Relaxed structures: amorphous As31Sb7Ge5Se57

A learned potential made each cell by melting and quenching, and DFT then relaxed it at 0 K.

A cell of the glass, with its volume free (31 As, 5 Ge, 7 Sb and 57 Se atoms), relaxed in r2SCAN+rVV10:
100
Lattice="14.3736 0 0 0 14.3736 0 0 0 14.3736" pbc="T T T"
As 4.105 3.742 0.199
As 9.692 10.912 0.467
As 12.148 11.47 0.525
Se 2.178 0.691 0.802
Se 12.469 5.926 1.254
As 3.261 9.999 1.326
Sb 0.172 2.395 1.437
Se 12.984 9.419 1.525
Se 5.304 2.142 1.574
Se 4.9 5.569 1.581
Se 5.642 9.751 1.771
Se 2.319 7.873 2.119
Se 11.662 0.217 2.178
Se 1.726 4.227 2.297
As 6.6 4.035 2.38
As 10.834 7.3 2.469
As 13.793 13.473 2.496
Se 2.755 11.421 3.128
Se 6.18 13.551 3.177
Se 9.252 5.817 3.542
Se 8.628 1.766 3.582
Se 12.244 3.748 3.835
Se 8.406 10.717 3.895
Se 13.169 11.636 3.922
Sb 5.712 11.037 4.033
Sb 1.02 8.923 4.069
Se 0.175 0.79 4.151
Sb 11.103 1.454 4.438
Se 14.138 6.568 4.472
Sb 2.826 1.047 4.593
As 5.615 3.352 4.607
As 1.873 3.644 4.621
As 8.028 14.003 4.619
As 11.937 7.366 4.761
Se 6.494 8.038 5.036
Se 3.845 4.915 5.087
As 10.845 5.143 5.221
As 8.593 9.073 5.613
Se 2.768 8.342 6.038
Sb 13.751 12.647 6.226
Se 2.891 12.108 6.281
Se 7.036 4.245 6.357
Se 6.476 0.157 6.46
Se 11.182 12.928 6.563
Se 2.496 1.37 7.185
Se 13.959 10.182 7.171
As 5.762 7.637 7.268
Ge 1.954 10.152 7.264
Se 13.397 1.513 7.615
Se 0.945 4.837 7.614
As 7.945 10.564 7.589
Se 9.604 1.893 7.698
As 5.357 3.085 7.675
Se 5.7 9.949 7.965
Ge 11.353 0.353 8.116
As 13.108 3.936 8.108
Ge 2.815 13.592 8.133
Se 7.915 6.933 8.171
Se 10.872 9.414 8.317
As 7.804 0.435 8.483
As 12.288 7.519 8.681
Se 4.49 4.944 8.981
As 8.715 8.936 9.297
As 1.117 7.667 9.374
Se 4.748 12.997 9.356
Se 0.799 13.368 9.367
Se 6.572 2.215 9.563
As 2.269 4.289 9.626
Se 10.695 5.948 9.628
Se 2.584 9.732 9.61
Se 11.305 13.538 10.181
Se 13.592 3.805 10.444
Se 13.529 8.279 10.62
Se 2.155 6.306 11.007
Se 5.616 7.558 11.139
As 12.742 0.825 11.187
Sb 1.066 11.59 11.225
Se 2.979 1.486 11.255
As 11.838 5.08 11.546
Se 6.754 11.193 11.456
Ge 4.251 13.87 11.518
As 10.065 3.256 11.704
As 7.837 6.913 11.823
Se 5.549 3.923 12.575
As 10.099 9.958 12.581
Se 12.399 10.946 12.596
Se 6.169 0.21 12.694
As 5.646 9.407 12.685
Se 3.101 12.19 12.742
Se 14.07 13.895 12.796
Ge 1.413 1.252 13.023
Se 11.382 1.694 12.972
Se 0.508 3.401 13.329
Se 10.717 7.72 13.253
As 7.214 5.25 13.604
As 6.784 12.413 13.57
Se 7.673 8.518 13.702
Se 9.249 3.994 13.833
Se 9.105 13.028 13.809
As 12.975 7.731 14.133

A cell of the glass, with its volume free (31 As, 5 Ge, 7 Sb and 57 Se atoms), relaxed in r2SCAN+rVV10:
100
Lattice="14.4479 0 0 0 14.4479 0 0 0 14.4479" pbc="T T T"
Se 10.836 5.055 0.144
As 12.908 3.721 0.218
As 8.896 1.939 0.547
Se 7.008 4.88 0.547
As 0.497 7.313 0.577
Se 1.832 2.728 0.712
Se 10.964 11.571 0.84
As 8.788 12.655 1.128
Sb 3.695 6.059 1.327
Sb 3.004 10.058 1.463
Se 0.388 14.104 1.705
Se 7.2 7.745 1.819
Se 0.545 9.381 1.816
As 9.597 8.054 2.102
Se 7.141 1.646 2.22
Se 1.274 5.685 2.225
Ge 0.467 1.901 2.47
Se 12.765 2.97 2.534
As 10.533 5.744 2.472
As 7.054 3.959 2.837
Se 12.551 7.013 2.822
Se 4.057 8.136 2.905
As 3.188 13.572 3.633
Se 4.786 3.521 3.727
As 9.983 0.58 3.812
Se 2.567 11.244 3.781
Se 6.641 12.991 3.893
Sb 6.887 9.049 4.031
Se 9.373 8.334 4.502
Se 13.247 11.049 4.452
Se 1.34 2.098 4.684
Se 9.409 2.749 4.746
Sb 13.595 5.61 4.763
Se 9.486 11.634 4.936
As 1.208 14.146 5.032
Se 11.891 0.158 5.272
As 8.442 13.758 5.318
As 4.927 13.747 5.402
Se 0.286 7.836 5.561
Ge 11.644 12.275 5.675
As 12.726 9.105 5.788
Se 6.233 7.332 5.928
As 5.186 4.282 6.038
Se 11.287 5.617 5.971
As 3.86 7.726 6.1
As 11.329 3.209 6.194
Se 3.048 5.426 6.19
Sb 4.49 11.323 6.525
As 2.254 14.172 7.282
Se 4.588 2.359 7.38
Se 2.065 11.759 7.361
As 13.532 10.082 7.928
Se 12.022 11.961 8.011
Se 9.918 3.12 8.121
As 6.706 13.861 8.306
Se 0.14 0.239 8.389
Se 13.521 4.085 8.369
Se 3.711 8.273 8.506
Se 8.959 13.138 8.68
As 1.519 7.331 8.834
Se 5.522 11.855 8.896
Sb 1.105 2.643 9.15
Se 12.262 8.381 9.053
As 6.829 8.513 9.237
As 6.15 2.77 9.347
Se 7.741 6.253 9.257
Se 8.977 9.496 9.524
As 11.651 3.398 9.814
Se 11.842 1.019 9.99
As 4.404 5.51 9.96
Se 6.311 0.605 10.373
Se 2.052 5.501 10.377
As 8.362 11.619 10.45
Se 1.283 8.902 10.644
Sb 1.046 12.528 10.717
Se 2.896 14.338 10.776
Se 4.554 3.345 11.038
Ge 13.477 8.394 11.07
Se 5.919 8.702 11.532
Se 10.476 11.888 11.552
Se 0.513 2.679 11.702
Se 8.319 3.688 11.715
As 7.74 6.061 11.668
Ge 13.227 1.083 11.903
Se 12.819 6.312 12.014
As 5.298 6.448 12.08
As 4.216 13.054 12.357
Se 13.695 13.309 12.499
Se 2.517 11.379 12.607
Se 13.181 9.765 12.958
Se 9.795 8.211 13.158
Ge 9.856 10.579 13.439
As 7.038 2.858 13.623
Se 11.823 1.804 13.694
Se 2.637 7.451 13.835
Se 8.546 14.31 13.84
As 12.074 7.68 13.867
As 1.712 0.467 14.217
Se 7.625 11.065 14.187
Se 4.045 14.314 14.434

A cell of the glass, with its volume free (31 As, 5 Ge, 7 Sb and 57 Se atoms), relaxed in r2SCAN+rVV10:
100
Lattice="14.2767 0 0 0 14.2767 0 0 0 14.2767" pbc="T T T"
As 7.623 6.218 0.049
Se 11.545 4.597 0.076
As 11.439 9.764 0.214
Se 12.954 12.54 0.89
As 4.145 12.734 1.028
As 7.101 9.433 1.072
Se 5.865 7.391 1.327
Se 14.208 1.752 1.431
As 2.701 4.321 1.523
Se 0.637 5.587 1.496
As 6.946 1.314 1.582
Se 1.529 10.232 1.625
As 0.901 12.586 1.828
Sb 12.724 4.367 2.421
Se 9.338 13.104 2.412
Se 5.775 3.296 2.474
Se 9.146 9.219 2.485
Se 6.139 10.95 2.692
Se 3.078 0.827 2.998
As 1.514 2.656 2.992
Se 12.416 6.943 3.043
Se 9.583 2.223 3.117
Se 8.716 5.817 3.149
Se 6.365 0.109 3.61
As 8.388 11.208 3.648
Se 2.906 7.807 4.03
Se 12.163 0.422 4.282
As 4.849 1.902 4.251
Se 11.778 10.407 4.343
As 9.749 0.191 4.404
As 10.511 6.784 4.459
Ge 8.952 3.974 4.611
As 4.671 6.384 4.701
Se 13.918 11.281 4.706
Sb 1.096 5.884 5.073
Se 0.891 0.09 5.77
Se 10.875 4.765 5.795
Se 6.966 3.946 5.937
Se 3.315 4.793 5.942
As 13.075 13.204 5.928
As 5.104 9.8 6.029
As 11.626 8.754 6.181
Se 9.237 9.11 6.525
As 7.307 12.648 6.631
Se 5.589 7.546 6.721
Se 0.446 7.743 6.805
Se 2.884 10.361 6.948
As 4.106 13.845 6.916
Se 14.156 4.207 7.065
Se 9.31 1.941 7.674
Se 6.239 0.12 7.889
Se 3.177 1.52 7.938
Se 6.442 10.737 7.856
Se 9.356 12.9 7.918
Se 12.339 10.409 7.978
As 0.939 0.726 8.1
Sb 8.326 4.338 8.095
Ge 9.937 10.623 8.183
As 11.634 2.256 8.262
As 13.937 6.096 8.44
Se 11.484 6.716 8.606
As 3.435 12.099 8.643
Sb 3.071 7.824 8.686
Se 1.176 12.785 9.08
Se 12.097 0.085 9.388
Se 6.131 3.651 9.391
Se 1.138 9.098 10.146
Se 5.095 8.749 10.171
Sb 12.034 8.692 10.249
Se 11.505 3.475 10.366
Se 2.737 5.703 10.405
Se 9.576 9.795 10.355
Se 8.483 6.447 10.811
Se 3.915 14.05 11.02
Ge 6.463 5.241 11.141
Ge 12.245 1.438 11.365
Se 12.726 11.894 11.385
Se 7.399 0.957 11.493
Ge 1.364 7.216 11.576
Sb 5.524 12.08 11.567
As 5.148 1.718 11.672
Se 13.621 5.937 11.751
Sb 10.258 12.695 11.763
Se 0.301 1.36 11.882
As 5.063 7.114 11.914
As 7.424 7.87 12.461
Se 10.819 7.916 12.985
Se 10.897 0.639 13.112
As 7.063 13.545 13.181
Se 6.5 4.287 13.405
As 13.374 10.917 13.453
As 0.328 3.067 13.589
As 2.01 10.286 13.556
Se 2.706 3.235 13.667
Se 2.044 7.84 13.757
Se 4.628 10.826 13.842
As 12.736 6.636 13.877
Se 9.705 11.293 13.905
Se 2.058 13.3 14.107
As 5.172 0.527 14.238

A cell of the glass, with its volume free (31 As, 5 Ge, 7 Sb and 57 Se atoms), relaxed in r2SCAN+rVV10:
100
Lattice="14.3304 0 0 0 14.3304 0 0 0 14.3304" pbc="T T T"
Se 4.657 5.328 0.09
As 9.237 3.437 0.532
Se 6.975 2.534 0.551
As 6.136 13.705 0.613
As 3.933 0.563 0.95
As 0.074 10.804 1.241
As 12.361 13.436 1.161
As 0.001 6.019 1.675
Se 9.008 6.575 1.68
Se 12.758 7.842 1.808
Se 2.014 7.413 1.939
Se 13.856 0.984 1.957
Se 1.967 12.119 2.063
As 3.66 5.678 2.265
Se 6.282 8.671 2.401
Se 2.201 3.714 2.506
Se 12.063 4.125 2.504
Sb 7.58 10.917 2.518
As 4.27 10.054 2.553
Ge 11.136 6.251 2.677
Se 12.653 11.675 2.732
Se 9.63 13.713 3.081
As 10.648 1.764 3.248
Se 5.371 12.063 3.344
As 6.924 1.217 3.601
Se 8.619 2.91 3.921
As 0.144 0.393 4.191
Se 2.599 0.354 4.335
Ge 3.264 2.609 4.338
Se 5.582 3.03 4.551
Se 3.515 9.403 4.845
Se 10.98 7.154 4.871
Se 8.578 10.629 4.913
Se 1.134 11.644 5.175
Ge 8.852 12.983 5.189
As 13.752 2.482 5.419
Sb 0.29 9.094 5.425
Se 11.52 1.526 5.477
Se 7.687 6.26 5.641
Se 6.97 0.012 5.728
As 9.92 5.255 5.863
As 5.624 8.828 5.858
Se 2.575 3.543 6.447
Se 4.57 6.647 6.461
Sb 13.328 12.378 6.461
Se 0.724 6.427 6.631
Se 12.434 9.923 6.585
Se 10.222 13.07 7.13
Se 13.945 1.245 7.525
As 6.54 5.54 7.596
Sb 3.437 11.594 7.568
Se 12.541 4.699 7.741
As 1.802 9.398 7.684
As 2.932 1.583 7.847
As 2.437 6.949 8.039
Se 5.448 9.93 7.979
As 10.555 6.104 8.081
Sb 8.59 11.411 8.434
Se 0.342 12.427 8.786
As 11.51 2.894 8.968
As 1.022 2.592 9.081
Se 7.567 7.192 9.068
Se 7.349 13.569 9.092
Se 4.826 2.069 9.245
Se 9.482 4.279 9.219
As 0.064 10.103 9.353
As 4.477 4.349 9.932
Se 10.625 11.446 10.151
Se 3.531 12.155 10.177
Se 0.675 7.347 10.655
As 2.05 9.457 10.736
Se 1.138 0.975 10.809
Se 12.734 3.586 10.982
Se 11.097 7.064 11.016
Sb 5.926 12.725 11.12
Ge 6.712 6.485 11.237
Se 4.551 7.468 11.222
Se 7.112 10.354 11.187
Se 12.185 14.172 11.243
Se 6.451 4.143 11.341
Se 2.637 4.242 11.49
As 11.902 9.081 11.594
Sb 9.851 0.763 11.935
Ge 9.216 11.127 12.031
As 13.515 1.653 12.147
Se 9.456 4.466 12.728
As 3.111 6.248 12.803
As 14.093 7.961 12.793
As 6.456 0.989 13.047
Se 4.106 1.436 13.019
Se 7.569 7.595 13.121
Se 1.609 9.548 13.163
Se 8.945 13.068 13.348
Se 10.516 9.805 13.51
Se 14.242 5.663 13.589
As 9.764 6.711 13.622
Se 13.716 12.277 13.811
Se 4.942 11.749 13.969
Se 10.69 1.601 14.232
As 2.791 12.92 14.276

A cell of the glass, with its volume free (31 As, 5 Ge, 7 Sb and 57 Se atoms), relaxed in r2SCAN+rVV10:
100
Lattice="14.2596 0 0 0 14.2596 0 0 0 14.2596" pbc="T T T"
Se 2.048 3.181 0.246
As 2.014 9.151 0.207
Se 4.37 9.527 0.24
Se 12.014 11.228 0.227
As 10.942 5.859 0.532
Se 5.968 5.363 0.642
Sb 0.421 5.126 0.987
Se 5.907 13.154 1.065
Se 0.951 13.852 1.102
Se 10.987 8.111 1.457
As 12.408 2.278 1.785
As 9.884 2.694 1.842
Se 2.443 6.523 1.863
Se 11.943 14.156 1.905
As 1.386 1.577 2.266
As 1.25 10.373 2.316
Se 9.843 5.019 2.52
Sb 4.359 4.714 2.581
As 4.475 9.063 2.593
Se 6.835 9.586 2.611
Se 8.76 12.267 2.868
Se 3.55 0.812 2.995
As 0.301 8.266 3.397
Se 3.244 11.05 3.375
Se 14.255 4.587 3.587
Sb 13.8 13.122 3.623
Ge 10.282 13.889 3.692
Se 9.389 1.795 4.07
As 12.7 2.87 4.161
Se 5.589 6.34 4.2
Se 6.185 2.857 4.737
Se 0.121 1.155 4.793
Se 9.46 8.911 4.842
Se 5.985 13.286 4.751
Se 1.904 7.542 5.022
As 7.165 9.651 5
Ge 4.015 1.915 5.068
Se 13.327 9.546 5.142
As 7.984 12.024 5.171
Se 11.581 12.831 5.305
Se 2.986 4.047 5.524
As 5.301 4.734 5.997
Se 11.425 6.115 5.963
Se 1.618 12.639 6.465
As 0.895 9.082 6.571
Ge 9.836 7.663 6.824
Se 8.459 0.719 7.043
As 5.155 13.122 7.023
As 3.578 0.805 7.22
Se 3.987 9.713 7.178
As 8.655 3.088 7.587
Se 14.097 4.033 7.558
Se 11.069 2.922 7.66
As 13.955 13.496 7.733
Se 7.933 6.804 7.954
As 12.001 5.105 8.083
As 2.293 11.038 8.224
Se 13.037 11.328 8.347
Se 5.181 2.158 8.446
Se 3.318 6.03 8.401
Se 7.523 10.893 8.401
As 6.655 0.227 8.577
Se 14.211 7.866 8.563
Se 10.837 8.857 8.612
As 10.771 12.054 8.8
Se 11.168 0.187 8.883
Ge 5.351 10.424 9.013
Sb 1.04 5.188 9.731
Se 3.902 12.207 9.75
Se 7.947 3.119 9.889
Sb 8.638 8.395 9.95
Se 0.771 14.018 9.862
As 1.576 8.765 10.139
Sb 13.081 1.441 10.246
Ge 4.245 6.785 10.417
Se 2.462 3.192 10.679
Se 5.436 8.824 10.783
Se 10.388 11.485 11.153
As 9.911 3.077 11.262
Se 5.947 5.441 11.339
Se 10.244 6.553 11.306
As 14.151 9.744 11.635
As 9.669 0.591 11.787
Se 2.266 7.046 11.786
Se 6.376 12.481 11.988
Se 13.557 4.423 12.201
Sb 12.65 12.251 12.162
As 0.782 2.64 12.335
Se 11.984 0.641 12.622
Se 3.794 0.865 12.687
Se 1.592 10.947 12.87
Se 5.731 2.213 13.042
As 4.659 4.395 13.1
Se 13.428 7.98 13.052
Se 8.704 3.749 13.221
As 8.97 6.188 13.265
As 4.455 12.922 13.409
As 11.296 9.112 13.548
Se 8.721 0.447 13.988
As 7.752 12.442 13.975

A cell of the glass, with its volume free (31 As, 5 Ge, 7 Sb and 57 Se atoms), relaxed in r2SCAN+rVV10:
100
Lattice="14.3474 0 0 0 14.3474 0 0 0 14.3474" pbc="T T T"
Ge 2.059 12.949 0.347
Ge 11.084 8.959 0.374
Se 3.971 4.186 0.561
Se 7.091 2.879 0.736
As 12.232 5.451 0.666
Sb 12.242 1.655 0.757
Se 0.457 3.662 0.755
Se 10.195 6.786 0.768
Ge 4.469 6.484 0.928
Se 6.707 7.386 0.92
Sb 9.888 12.383 0.895
Se 14.087 13.05 0.909
As 1.377 7.963 1.595
Se 9.969 1.155 2.024
Se 3.583 12.823 2.129
As 3.604 10.405 2.305
Se 11.754 9.988 2.354
Se 1.244 10.096 2.714
As 13.967 6.824 2.916
Se 3.272 7.156 2.874
Se 8.233 11.747 2.894
As 0.819 4.622 2.967
As 6.863 0.88 3.532
Se 8.077 5.888 3.656
Sb 9.343 9.104 3.654
Se 13.162 3.583 3.818
Se 5.983 2.985 4.04
Se 11.147 6.958 4.538
Se 3.427 0.487 4.831
As 4.087 10.171 4.764
Se 9.595 11.402 4.846
Se 12.586 14.233 4.795
As 6.235 6.87 4.875
Sb 0.136 1.732 5.149
Se 0.428 7.158 5.164
Se 8.35 0.322 5.424
Se 10.151 3.531 5.394
Se 5.731 11.828 5.355
As 2.273 11.733 5.5
Se 2.571 3.877 5.693
As 9.324 5.761 5.735
Se 7.47 8.682 5.785
As 4.448 2.383 5.898
As 12.722 7.911 6.198
As 4.055 13.206 6.445
As 8.319 2.415 6.554
Se 6.315 5.124 6.668
As 11.614 13.894 6.937
As 12.637 11.625 7.233
Se 13.647 2.592 7.462
Se 4.067 7.814 7.5
Se 1.795 10.372 7.499
Se 10.612 10.397 7.631
Se 12.917 6.205 7.861
Se 1.046 14.017 7.871
As 9.007 12.252 8.06
Sb 2.976 4.741 8.298
Se 9.894 2.175 8.424
As 4.113 10.036 8.432
As 13.221 0.557 8.569
Sb 6.311 6.908 8.566
Se 6.951 0.089 9.042
Se 3.45 2.298 9.098
Se 7.364 10.805 9.144
Se 9.631 7.205 9.234
As 1.218 12.115 9.317
Se 13.299 11.537 9.599
As 5.702 3.048 9.684
As 11.998 7.473 9.7
Se 10.111 13.066 10.073
As 8.941 0.86 10.2
Se 1.119 5.177 10.19
Se 5.103 5.336 10.35
Se 4.36 12.882 10.532
Se 3.378 9.193 10.56
As 6.776 12.612 10.68
Se 11.995 5.569 11.215
Se 7.027 8.188 11.336
Se 8.586 4.288 11.576
As 2.004 3.561 11.695
As 0.988 0.183 11.819
Sb 9.267 6.794 11.819
Se 5.781 2.193 11.943
Se 14.265 2.33 11.938
Ge 3.876 11.067 11.98
As 13.494 13.064 12.921
Se 11.622 0.231 12.964
As 6.614 4.175 13.011
As 13.45 6.439 13.016
Se 12.945 8.736 13.184
Se 1.844 11.103 13.192
Se 3.667 7.575 13.316
Ge 5.87 8.489 13.329
Se 2.673 0.523 13.492
Se 5.726 10.886 13.459
Se 9.372 10.251 13.713
Se 11.153 3.665 13.831
As 1.944 5.024 13.823
Se 7.795 13.598 14.183
As 8.824 1.449 14.26
